Relaxed structures from a DFT study of the gas-phase ligand exchange Co(CH2CHCH2)(CO)3 + Al(CH3)2Cl → CoCl(CO)3 + Al(CH2CHCH2)(CH3)2

They can include metastable forms and fragments. Learned potentials proposed many of the starting structures.

A free molecule (1 Al, 5 C and 11 H atoms, singlet), relaxed in ωB97X-D3(BJ):
17
pbc="F F F"
Al 0.192 -0.56 0.069
C 0.853 0.481 -1.505
H 1.804 0.96 -1.237
H 0.855 0.084 -2.525
C -0.343 1.273 -1.161
H -1.228 1.127 -1.795
C -0.532 1.936 0.011
H -1.503 2.371 0.261
H 0.301 2.147 0.69
C 1.249 -0.437 1.71
H 0.615 -0.335 2.606
H 1.96 0.406 1.701
H 1.843 -1.359 1.846
C -1.289 -1.818 -0.139
H -0.917 -2.858 -0.179
H -1.867 -1.647 -1.062
H -1.993 -1.77 0.709

The reactants' complex (1 Al, 8 C, 1 Cl, 1 Co, 11 H and 3 O atoms, singlet), relaxed in ωB97X-D3(BJ):
25
pbc="F F F"
Co 0.144 0.392 1.176
C -1.422 1.642 0.65
H -1.621 2.278 1.517
H -1.39 2.161 -0.311
C -1.803 0.281 0.667
H -2.032 -0.253 -0.257
C -1.63 -0.437 1.87
H -1.749 -1.524 1.841
H -1.841 0.039 2.83
C 0.99 -1.163 1.476
O 1.51 -2.12 1.798
C 0.518 1.254 2.769
O 0.761 1.78 3.745
C 1.251 1.288 0.099
O 1.945 1.955 -0.51
Al 0.272 -0.942 -1.262
C 2.155 -1.404 -1.527
H 2.23 -1.919 -2.502
H 2.557 -2.101 -0.775
H 2.825 -0.531 -1.58
C -0.565 0.318 -2.508
H -0.495 -0.13 -3.516
H -0.039 1.286 -2.56
H -1.633 0.52 -2.332
Cl -0.938 -2.669 -0.799

An intermediate (1 Al, 8 C, 1 Cl, 1 Co, 11 H and 3 O atoms, singlet), relaxed in ωB97X-D3(BJ):
25
pbc="F F F"
Co -1.426 1.138 0.967
C 1.703 0.536 -1.034
H 2.054 -0.034 -1.902
H 2.445 0.796 -0.271
C 0.522 1.226 -1.114
H -0.106 1.016 -1.991
C -0.026 2.155 -0.141
H -0.554 2.98 -0.64
H 0.739 2.537 0.547
C -2.617 0.22 1.966
O -3.351 -0.374 2.597
C -2.309 0.792 -0.535
O -2.923 0.699 -1.495
C -1.498 2.641 1.971
O -1.577 3.644 2.505
Al 0.892 -1.259 -0.013
C -0.627 -2.035 -0.973
H -1.513 -2.127 -0.322
H -0.373 -3.053 -1.316
H -0.942 -1.466 -1.863
C 2.541 -2.274 0.252
H 2.343 -3.18 0.85
H 2.973 -2.612 -0.706
H 3.316 -1.697 0.783
Cl 0.315 -0.268 1.879
